Relaxed structures from a DFT study of Ti on Si's site at the 30° Shockley partial in Si (Fd-3m)

They can include metastable forms and reference structures, such as a clean host or a free molecule. Learned potentials proposed many of the starting structures, and made any amorphous part.

The defect in the dipole's cell (Si575Ti, charge -1, net moment 1 μB), relaxed in r2SCAN:
576
Lattice="20.5541 -18.8822 0.9265 19.5229 18.8822 -0.7957 0 0 15.3992" pbc="T T T"
Si 11.994 9.029 -0.311
Si 27.566 9.821 -0.268
Si 16.499 5.888 -0.151
Si 25.382 6.666 -0.183
Si 25.362 9.015 -0.189
Si 14.235 9.809 -0.198
Si 14.263 12.177 -0.174
Si 21.017 2.739 -0.054
Si 16.55 3.532 -0.088
Si 23.224 3.531 -0.084
Si 23.17 5.882 -0.133
Si 18.725 6.668 -0.126
Si 18.707 9.024 -0.138
Si 20.931 9.808 -0.137
Si 20.94 12.164 -0.105
Si 23.16 12.948 -0.132
Si 16.505 12.953 -0.112
Si 23.196 15.305 -0.065
Si 16.568 15.313 -0.037
Si 18.808 16.108 -0.015
Si 12.378 -0.413 0.14
Si 14.55 0.388 0.066
Si 21.117 0.385 0.051
Si 12.42 -2.781 0.265
Si 25.701 -2.766 0.316
Si 28.109 -6.704 0.434
Si 10.288 -6.038 0.434
Si 10.283 -3.729 0.435
Si 30.338 -5.846 0.526
Si 30.424 -3.452 0.505
Si 8.048 -6.73 0.554
Si 5.879 -2.774 0.671
Si 32.665 -2.729 0.876
Si 5.952 -0.393 0.85
Si 3.788 0.41 0.943
Si 39.552 -0.406 1.068
Si 37.359 0.397 1.121
Si 4.064 2.764 1.165
Si 6.332 3.53 1.247
Si 32.83 -0.38 1.29
Si 6.378 5.894 1.324
Si 33.112 3.603 1.431
Si 33.131 5.942 1.477
Si 8.633 6.632 1.533
Si 30.904 2.863 1.643
Si 28.698 6.711 1.603
Si 28.687 9.05 1.628
Si 10.882 9.833 1.593
Si 9.185 -0.626 1.716
Si 10.949 2.693 1.682
Si 13.136 5.879 1.684
Si 26.503 5.888 1.729
Si 15.358 9.03 1.74
Si 24.254 9.797 1.746
Si 24.344 2.741 1.84
Si 13.172 3.516 1.762
Si 26.545 3.534 1.775
Si 19.841 5.88 1.806
Si 15.367 6.668 1.759
Si 22.058 6.665 1.793
Si 22.037 9.017 1.784
Si 17.59 9.81 1.784
Si 24.255 12.146 1.774
Si 17.61 12.17 1.816
Si 19.839 12.956 1.829
Si 28.828 -0.391 1.928
Si 24.48 0.387 1.906
Si 17.678 2.743 1.859
Si 19.895 3.526 1.86
Si 19.892 15.313 1.903
Si 22.117 16.108 1.885
Si 15.594 -0.401 2.04
Si 22.272 -0.405 1.965
Si 11.245 0.366 2.036
Si 17.799 0.39 1.998
Si 17.963 -16.116 2.096
Si 20.189 -15.319 2.08
Si 20.152 -3.536 2.122
Si 15.72 -2.755 2.127
Si 22.361 -2.759 2.124
Si 20.24 -12.961 2.152
Si 15.819 -12.16 2.204
Si 22.469 -12.177 2.17
Si 15.82 -9.811 2.229
Si 22.488 -9.817 2.198
Si 18.035 -9.027 2.193
Si 24.722 -9.038 2.248
Si 18.013 -6.675 2.181
Si 24.712 -6.676 2.224
Si 13.569 -5.908 2.242
Si 20.228 -5.891 2.171
Si 13.524 -3.555 2.191
Si 26.911 -3.542 2.224
Si 11.386 -9.069 2.346
Si 26.949 -5.902 2.311
Si 9.168 -2.886 2.326
Si 29.136 -2.713 2.304
Si 30.888 0.602 2.255
Si 29.212 -9.875 2.424
Si 11.374 -6.731 2.37
Si 31.461 -6.666 2.478
Si 6.943 -5.958 2.498
Si 6.961 -3.62 2.545
Si 33.711 -5.912 2.676
Si 7.256 0.365 2.699
Si 33.791 -3.55 2.771
Si 36.043 -2.776 2.836
Si 2.717 -0.405 2.861
Si 0.527 0.4 2.913
Si 36.294 -0.417 3.044
Si 34.129 0.384 3.134
Si 7.478 2.705 3.155
Si 34.199 2.764 3.308
Si 32.025 6.712 3.421
Si 9.75 3.426 3.543
Si 29.789 3.708 3.534
Si 9.757 5.815 3.489
Si 29.785 6.018 3.538
Si 11.997 9.026 3.544
Si 11.99 6.645 3.585
Si 27.581 9.807 3.58
Si 14.315 2.735 3.727
Si 27.65 2.76 3.703
Si 16.493 5.884 3.699
Si 23.179 5.884 3.714
Si 18.719 6.667 3.722
Si 25.392 6.67 3.662
Si 18.707 9.024 3.709
Si 25.368 9.02 3.66
Si 14.236 9.81 3.658
Si 20.93 9.812 3.71
Si 14.26 12.179 3.687
Si 20.947 12.168 3.741
Si 16.502 12.953 3.747
Si 23.17 12.951 3.715
Si 27.695 0.392 3.826
Si 21.024 2.741 3.793
Si 16.541 3.526 3.762
Si 23.231 3.53 3.761
Si 16.568 15.312 3.833
Si 23.22 15.309 3.779
Si 18.802 16.108 3.848
Si 18.954 -0.396 3.914
Si 25.522 -0.408 3.884
Si 14.435 0.385 3.946
Si 21.16 0.388 3.887
Si 21.276 -16.114 3.998
Si 16.883 -15.314 4.045
Si 23.518 -15.319 4.024
Si 19.039 -2.75 4.032
Si 12.223 -0.431 4.046
Si 16.917 -12.958 4.111
Si 23.576 -12.96 4.098
Si 19.136 -12.171 4.086
Si 19.146 -9.814 4.115
Si 21.37 -9.031 4.12
Si 21.351 -6.674 4.105
Si 16.899 -5.893 4.106
Si 23.579 -5.897 4.134
Si 16.835 -3.54 4.056
Si 23.526 -3.541 4.057
Si 12.409 -2.777 4.12
Si 25.755 -2.756 4.103
Si 25.819 -12.185 4.166
Si 12.507 -9.838 4.242
Si 25.846 -9.818 4.188
Si 14.711 -9.032 4.164
Si 14.69 -6.682 4.156
Si 28.089 -9.043 4.31
Si 28.094 -6.663 4.265
Si 10.243 -5.918 4.291
Si 10.221 -3.557 4.298
Si 30.348 -3.453 4.297
Si 8.045 -6.729 4.405
Si 30.335 -5.843 4.36
Si 5.921 -2.792 4.513
Si 6.132 -0.43 4.638
Si 32.637 -2.738 4.667
Si 3.925 0.393 4.746
Si 30.933 0.604 4.712
Si 32.987 -0.405 5.028
Si 39.496 -0.405 4.961
Si 37.303 0.398 5.026
Si 4.084 2.758 5.005
Si 6.347 3.522 5.08
Si 6.386 5.89 5.166
Si 33.13 3.61 5.253
Si 33.138 5.947 5.323
Si 30.93 2.858 5.365
Si 8.633 6.646 5.371
Si 10.877 9.843 5.439
Si 10.924 2.674 5.549
Si 13.128 5.866 5.538
Si 28.694 6.718 5.5
Si 28.686 9.055 5.501
Si 13.158 3.499 5.617
Si 26.539 3.542 5.627
Si 26.497 5.895 5.586
Si 15.362 6.658 5.61
Si 22.056 6.675 5.632
Si 15.36 9.021 5.59
Si 22.035 9.024 5.629
Si 17.593 9.804 5.634
Si 24.253 9.797 5.595
Si 24.251 12.145 5.628
Si 28.982 -0.364 5.685
Si 17.68 2.747 5.703
Si 24.34 2.744 5.693
Si 19.895 3.53 5.705
Si 19.842 5.884 5.651
Si 17.617 12.163 5.663
Si 19.846 12.953 5.677
Si 19.91 15.31 5.747
Si 22.133 16.108 5.725
Si 15.626 -0.401 5.842
Si 22.245 -0.402 5.844
Si 17.821 0.394 5.816
Si 24.443 0.388 5.806
Si 20.183 -15.316 5.937
Si 17.955 -16.115 5.956
Si 20.236 -12.958 6.005
Si 15.825 -12.156 6.049
Si 22.466 -12.17 6.023
Si 18.038 -9.025 6.045
Si 18.013 -6.672 6.034
Si 20.231 -5.89 6.023
Si 13.522 -3.559 6.039
Si 20.173 -3.535 5.962
Si 15.714 -2.755 5.967
Si 22.393 -2.755 5.965
Si 11.089 0.344 5.988
Si 15.822 -9.807 6.079
Si 22.489 -9.81 6.05
Si 24.723 -9.03 6.101
Si 24.717 -6.666 6.077
Si 13.572 -5.911 6.084
Si 26.916 -3.509 6.063
Si 29.157 -2.694 6.146
Si 11.386 -9.071 6.172
Si 11.377 -6.734 6.171
Si 26.954 -5.877 6.161
Si 29.202 -9.851 6.264
Si 31.445 -6.655 6.33
Si 9.142 -2.875 6.306
Si 6.937 -5.961 6.353
Si 6.943 -3.623 6.425
Si 33.693 -5.899 6.528
Si 33.735 -3.529 6.614
Si 36 -2.766 6.683
Si 2.781 -0.404 6.659
Si 0.588 0.401 6.724
Si 7.091 0.394 6.653
Si 36.155 -0.4 6.936
Si 9.14 -0.623 6.962
Si 33.946 0.418 7.043
Si 7.448 2.724 7.025
Si 34.157 2.781 7.164
Si 9.748 5.825 7.335
Si 32.028 6.714 7.269
Si 9.734 3.439 7.394
Si 29.847 3.543 7.369
Si 29.828 5.904 7.38
Si 11.985 6.649 7.433
Si 11.995 9.029 7.388
Si 27.566 9.823 7.431
Si 27.656 2.763 7.547
Si 16.5 5.888 7.549
Si 25.381 6.67 7.515
Si 25.362 9.018 7.51
Si 14.236 9.809 7.5
Si 14.263 12.177 7.525
Si 27.845 0.417 7.624
Si 14.33 2.735 7.575
Si 21.012 2.744 7.64
Si 16.549 3.532 7.612
Si 23.214 3.553 7.597
Si 23.165 5.898 7.556
Si 18.726 6.668 7.573
Si 18.709 9.024 7.562
Si 20.932 9.809 7.563
Si 20.942 12.164 7.595
Si 23.162 12.949 7.568
Si 16.506 12.953 7.586
Si 23.199 15.305 7.636
Si 25.628 -0.39 7.71
Si 21.109 0.39 7.745
Si 16.576 15.312 7.656
Si 18.814 16.108 7.681
Si 21.291 -16.112 7.841
Si 12.378 -0.414 7.84
Si 18.905 -0.396 7.771
Si 14.549 0.388 7.765
Si 16.86 -15.317 7.9
Si 23.531 -15.32 7.864
Si 23.583 -12.96 7.943
Si 19.131 -12.172 7.938
Si 16.825 -3.538 7.896
Si 23.531 -3.529 7.913
Si 19.028 -2.75 7.864
Si 25.764 -2.742 7.944
Si 16.908 -12.959 7.963
Si 25.825 -12.188 8.011
Si 19.146 -9.814 7.966
Si 25.847 -9.818 8.038
Si 14.705 -9.035 8.014
Si 21.371 -9.028 7.972
Si 14.68 -6.685 8.008
Si 21.357 -6.67 7.955
Si 16.89 -5.892 7.957
Si 23.584 -5.888 7.987
Si 12.417 -2.781 7.966
Si 12.492 -9.822 8.092
Si 28.083 -6.649 8.128
Si 10.287 -6.037 8.134
Si 10.28 -3.729 8.136
Si 28.086 -9.034 8.161
Si 30.323 -5.835 8.218
Si 30.325 -3.442 8.166
Si 8.048 -6.728 8.253
Si 5.881 -2.773 8.372
Si 32.603 -2.719 8.54
Si 5.953 -0.392 8.551
Si 3.789 0.411 8.643
Si 39.553 -0.406 8.768
Si 37.361 0.399 8.822
Si 4.065 2.766 8.865
Si 6.333 3.533 8.946
Si 32.822 -0.375 8.982
Si 6.378 5.897 9.024
Si 33.112 3.607 9.13
Si 33.132 5.945 9.177
Si 8.63 6.644 9.22
Si 30.902 2.876 9.341
Si 28.698 6.717 9.302
Si 28.687 9.054 9.327
Si 10.878 9.843 9.285
Si 9.185 -0.626 9.417
Si 10.95 2.692 9.382
Si 13.136 5.88 9.383
Si 26.503 5.895 9.429
Si 15.359 9.031 9.439
Si 24.254 9.798 9.446
Si 24.33 2.784 9.515
Si 13.173 3.516 9.462
Si 26.544 3.543 9.478
Si 19.842 5.881 9.506
Si 15.368 6.668 9.458
Si 22.058 6.667 9.492
Si 22.037 9.018 9.484
Si 17.591 9.81 9.483
Si 24.255 12.146 9.474
Si 17.61 12.17 9.514
Si 19.839 12.955 9.529
Si 28.826 -0.38 9.635
Si 24.447 0.45 9.581
Si 17.678 2.744 9.558
Si 19.895 3.527 9.56
Si 19.893 15.312 9.602
Si 22.117 16.107 9.584
Si 15.594 -0.401 9.739
Si 22.26 -0.392 9.658
Si 11.245 0.366 9.737
Si 17.799 0.391 9.698
Si 17.964 -16.114 9.796
Si 20.19 -15.317 9.779
Si 20.148 -3.532 9.794
Si 15.721 -2.755 9.825
Si 22.353 -2.749 9.795
Si 20.241 -12.959 9.852
Si 15.82 -12.158 9.903
Si 22.47 -12.173 9.87
Si 15.821 -9.809 9.928
Si 22.489 -9.813 9.901
Si 18.036 -9.025 9.893
Si 18.015 -6.673 9.879
Si 24.712 -6.668 9.932
Si 13.569 -5.908 9.942
Si 20.231 -5.887 9.871
Si 13.524 -3.555 9.891
Si 26.884 -3.503 9.922
Si 30.887 0.618 9.948
Si 11.386 -9.067 10.046
Si 24.722 -9.031 9.952
Si 26.94 -5.87 10.031
Si 9.169 -2.886 10.028
Si 29.122 -2.701 10.024
Si 29.205 -9.858 10.107
Si 11.375 -6.729 10.07
Si 31.451 -6.656 10.178
Si 6.943 -5.958 10.199
Si 6.962 -3.619 10.247
Si 33.705 -5.905 10.366
Si 33.775 -3.541 10.433
Si 7.257 0.366 10.399
Si 36.034 -2.774 10.512
Si 2.717 -0.405 10.561
Si 0.527 0.4 10.613
Si 36.289 -0.418 10.739
Si 34.122 0.382 10.833
Si 7.478 2.707 10.854
Si 34.197 2.763 11.006
Si 32.025 6.713 11.121
Si 9.749 3.432 11.238
Si 29.783 3.714 11.234
Si 9.754 5.823 11.181
Si 29.784 6.022 11.238
Si 11.994 9.031 11.239
Si 11.989 6.65 11.281
Si 27.581 9.807 11.281
Si 14.317 2.736 11.428
Si 27.648 2.755 11.404
Si 16.494 5.884 11.399
Si 23.178 5.885 11.414
Si 18.721 6.666 11.424
Si 25.392 6.671 11.364
Si 18.707 9.023 11.41
Si 25.368 9.021 11.36
Si 14.233 9.815 11.353
Si 20.931 9.809 11.412
Si 14.256 12.184 11.38
Si 20.947 12.166 11.442
Si 16.499 12.955 11.443
Si 23.169 12.95 11.415
Si 25.472 -0.336 11.531
Si 27.679 0.383 11.528
Si 21.024 2.743 11.492
Si 16.543 3.526 11.464
Si 23.231 3.534 11.462
Si 16.557 15.315 11.52
Si 23.218 15.308 11.48
Si 18.794 16.107 11.541
Si 18.953 -0.395 11.613
Si 14.437 0.385 11.647
Si 21.156 0.39 11.588
Si 21.276 -16.114 11.697
Si 16.881 -15.314 11.744
Si 23.518 -15.319 11.723
Si 23.474 -3.526 11.73
Si 19.049 -2.75 11.723
Si 25.632 -2.647 11.706
Si 12.225 -0.43 11.746
Si 16.917 -12.958 11.81
Si 23.577 -12.959 11.798
Si 19.136 -12.17 11.786
Si 19.146 -9.813 11.814
Si 21.369 -9.028 11.821
Si 21.357 -6.669 11.806
Si 16.902 -5.892 11.805
Si 23.582 -5.883 11.839
Si 16.843 -3.539 11.751
Si 12.413 -2.776 11.822
Si 25.819 -12.181 11.866
Si 12.507 -9.837 11.942
Si 25.848 -9.812 11.891
Si 14.712 -9.03 11.863
Si 14.692 -6.681 11.855
Si 28.095 -9.04 12
Si 28.093 -6.662 11.981
Si 10.244 -5.917 11.992
Si 10.224 -3.556 11.999
Si 30.385 -3.442 12.003
Si 8.046 -6.729 12.106
Si 30.333 -5.835 12.064
Si 5.919 -2.792 12.214
Si 32.663 -2.74 12.348
Si 6.132 -0.43 12.337
Si 3.925 0.393 12.446
Si 30.925 0.62 12.395
Si 32.973 -0.405 12.725
Si 39.493 -0.406 12.658
Si 37.299 0.395 12.723
Si 4.083 2.757 12.704
Si 6.346 3.522 12.779
Si 6.386 5.89 12.864
Si 33.132 3.613 12.951
Si 33.139 5.949 13.022
Si 30.931 2.866 13.062
Si 8.634 6.647 13.068
Si 10.877 9.843 13.137
Si 10.922 2.679 13.246
Si 13.127 5.869 13.236
Si 28.694 6.716 13.202
Si 28.687 9.053 13.202
Si 13.158 3.501 13.316
Si 26.538 3.539 13.328
Si 26.498 5.891 13.286
Si 15.361 6.661 13.309
Si 22.06 6.666 13.34
Si 15.356 9.024 13.287
Si 22.036 9.017 13.332
Si 17.59 9.805 13.332
Si 24.253 9.795 13.296
Si 24.25 12.144 13.328
Si 28.993 -0.381 13.381
Si 17.683 2.745 13.405
Si 24.338 2.744 13.396
Si 19.899 3.528 13.407
Si 19.844 5.882 13.353
Si 17.613 12.165 13.361
Si 19.843 12.953 13.376
Si 19.9 15.31 13.445
Si 22.126 16.108 13.424
Si 15.63 -0.401 13.544
Si 22.244 -0.401 13.544
Si 17.826 0.392 13.519
Si 24.439 0.393 13.504
Si 20.179 -15.32 13.636
Si 17.952 -16.118 13.655
Si 20.232 -12.963 13.705
Si 15.825 -12.155 13.749
Si 22.461 -12.177 13.723
Si 22.482 -9.82 13.75
Si 18.038 -9.024 13.744
Si 18.015 -6.671 13.733
Si 20.232 -5.888 13.723
Si 13.53 -3.558 13.74
Si 20.17 -3.533 13.664
Ti 26.981 -3.43 13.697
Si 15.726 -2.755 13.668
Si 22.383 -2.753 13.666
Si 11.088 0.347 13.687
Si 15.823 -9.806 13.779
Si 24.711 -9.034 13.801
Si 24.718 -6.674 13.78
Si 13.574 -5.911 13.784
Si 11.386 -9.071 13.872
Si 11.378 -6.734 13.871
Si 26.962 -5.949 13.903
Si 29.354 -2.668 13.929
Si 29.205 -9.854 13.959
Si 31.45 -6.656 14.028
Si 9.143 -2.875 14.005
Si 6.936 -5.961 14.053
Si 6.943 -3.624 14.125
Si 33.696 -5.899 14.227
Si 33.744 -3.53 14.31
Si 36.003 -2.767 14.38
Si 2.779 -0.404 14.358
Si 0.586 0.4 14.423
Si 7.091 0.394 14.352
Si 36.151 -0.402 14.634
Si 9.14 -0.623 14.66
Si 33.939 0.415 14.74
Si 7.448 2.724 14.723
Si 34.155 2.778 14.863
Si 9.747 5.828 15.036
Si 32.026 6.711 14.969
Si 9.733 3.441 15.094
Si 29.844 3.534 15.071
Si 29.828 5.896 15.081
Si 11.985 6.649 15.133
Si 27.654 2.745 15.244
Si 27.842 0.395 15.314
Si 14.33 2.736 15.274
Si 25.627 -0.42 15.397
Si 21.289 -16.114 15.54
Si 18.912 -0.399 15.476
Si 16.858 -15.32 15.599
Si 23.53 -15.322 15.564
Si 23.582 -12.963 15.641
Si 19.128 -12.175 15.638
Si 16.834 -3.538 15.603
Si 23.494 -3.536 15.63
Si 19.04 -2.752 15.577
Si 16.906 -12.962 15.662
Si 25.825 -12.19 15.71
Si 19.144 -9.818 15.665
Si 25.851 -9.821 15.735
Si 14.705 -9.036 15.714
Si 21.367 -9.033 15.671
Si 14.681 -6.686 15.707
Si 21.355 -6.675 15.655
Si 16.891 -5.892 15.657
Si 23.579 -5.894 15.684
Si 12.492 -9.824 15.792
Si 28.104 -9.069 15.878
